Relaxed structures from a DFT study of perovskite SrTiO3 with 1 Sc for Ti and 1 interstitial H in 4 formula units; lowest arrangement found, stress-free

They can include metastable forms, forms that only their symmetry keeps from distorting, and reference structures, such as a clean host or a free molecule. Many lattices were held, and may come from another functional. Learned potentials proposed many of the starting structures, and made any amorphous part.

A crystal, started in the perovskite structure (1 H, 12 O, 1 Sc, 4 Sr and 3 Ti atoms), loosely relaxed in PBEsol with the lattice free:
21
Lattice="3.9769 3.8854 -0.0077 3.9582 -3.8667 0.0001 0.0077 0.0079 -7.995" pbc="T T T"
O 3.97 -2.288 -5.986
H 3.826 -1.29 -6.011
O 2.602 -0.117 -6.015
O 5.56 0.079 -6.008
Sc 2.13 1.891 -5.993
O 4.071 2.472 -6.023
Ti 5.803 1.925 -5.895
O 5.908 1.952 -4.014
Sr 3.968 -3.829 -3.865
O 2.03 1.914 -3.932
Sr 4.01 0.02 -3.841
O 3.937 -1.815 -2.019
O 1.847 -0.006 -2.006
O 6.057 0.019 -2.022
O 3.973 1.835 -1.991
Ti 2.064 1.959 -1.997
Ti 2.031 -1.897 -1.906
Sr 3.98 -3.821 -0.082
Sr 4.039 0.041 -0.124
O 1.991 1.923 -0.076
O 5.953 1.933 -0.046

A crystal, started in the perovskite structure (1 H, 12 O, 1 Sc, 4 Sr and 3 Ti atoms), relaxed in PBEsol with the lattice free:
21
Lattice="3.922 3.8422 -0.005 3.935 -3.8553 -0.0037 0.0086 0.0013 -8.113" pbc="T T T"
O 3.91 -1.348 -6.103
H 3.912 -0.331 -6.086
O 1.503 -0.097 -6.101
O 6.446 0.081 -6.113
O 4.009 1.287 -6.095
Sc 2.039 1.907 -6.082
Ti 5.808 1.875 -5.955
O 5.886 1.9 -4.092
Sr 3.945 -3.825 -3.977
O 1.991 1.926 -3.991
Sr 3.93 0.021 -3.804
O 2.09 -0.003 -2.056
O 5.789 0.009 -2.054
O 3.935 -2.013 -2.047
Ti 5.902 -1.91 -2.037
O 3.949 2.026 -2.048
Ti 1.971 -1.907 -1.917
Sr 3.937 0.027 -0.231
O 1.967 -1.927 -0.07
O 1.991 1.919 -0.093
Sr 3.951 -3.826 -0.037

A crystal, started in the perovskite structure (1 H, 12 O, 1 Sc, 4 Sr and 3 Ti atoms), relaxed in r2SCAN+rVV10 with the lattice free:
21
Lattice="3.935 3.8547 -0.0055 3.9448 -3.8646 -0.004 0.0095 0.0016 -8.1173" pbc="T T T"
O 3.922 -1.382 -6.107
H 3.914 -0.394 -6.089
O 1.53 -0.095 -6.103
O 6.45 0.086 -6.117
O 4.025 1.32 -6.099
Sc 2.054 1.914 -6.087
Ti 5.816 1.881 -5.963
O 5.903 1.911 -4.094
Sr 3.958 -3.828 -3.979
O 1.995 1.939 -3.991
Sr 3.942 0.026 -3.81
O 2.073 0.002 -2.056
O 5.827 0.015 -2.053
O 3.944 -1.992 -2.047
Ti 5.923 -1.907 -2.038
O 3.96 2.017 -2.048
Ti 1.98 -1.907 -1.922
Sr 3.951 0.033 -0.227
O 1.972 -1.926 -0.072
O 1.996 1.931 -0.094
Sr 3.964 -3.829 -0.04

A crystal, started in the perovskite structure (1 H, 12 O, 1 Sc, 4 Sr and 3 Ti atoms), relaxed in LDA with the lattice free:
21
Lattice="3.8784 3.8069 -0.0038 3.8936 -3.8223 -0.0025 0.0062 0.0012 -8.0228" pbc="T T T"
O 3.864 -1.319 -6.031
H 3.872 -0.289 -6.018
O 1.472 -0.096 -6.031
O 6.384 0.075 -6.04
O 3.962 1.257 -6.024
Sc 2.007 1.89 -6.017
Ti 5.754 1.859 -5.907
O 5.824 1.883 -4.034
Sr 3.906 -3.797 -3.934
O 1.963 1.907 -3.948
Sr 3.889 0.013 -3.765
O 3.89 -2.004 -2.02
Ti 5.843 -1.899 -2.014
O 2.069 -0.004 -2.028
O 5.718 0.005 -2.026
O 3.903 2.012 -2.023
Ti 1.954 -1.896 -1.909
Sr 3.895 0.018 -0.228
O 1.965 1.902 -0.085
O 5.824 1.894 -0.056
Sr 3.91 -3.798 -0.044
